Relaxed point defects in WOs3B4 (Fmm2)

Each is one defect in a periodic cell, named by the atoms that it adds and removes. Nearby atoms may have rearranged, and its site needn't be the most stable one. Unless it was free, the lattice is the bulk crystal's, which may come from another functional.

One interstitial H atom (B8HOs6W2), relaxed in r2SCAN with the lattice free:
17
Lattice="5.7998 -0.0022 -0.0001 -0.0022 5.8336 -0.0046 14.5017 -5.8432 5.0519" pbc="T T T"
W 0.026 -0.006 0.008
Os 0.022 2.911 0
H 3.325 1.404 0.872
B 7.302 -0.024 1.709
B 10.165 -0.045 1.72
B 7.244 2.922 1.687
B 10.216 2.934 1.692
Os 8.729 -1.476 2.528
Os 11.632 -1.473 2.525
Os 11.627 1.454 2.516
Os 8.728 1.466 2.568
B 13.072 -4.389 4.19
B 15.984 -4.391 4.2
B 13.09 -1.472 4.194
B 15.957 -1.474 4.19
W 17.421 -2.893 5.036
Os 17.423 -0.053 5.01
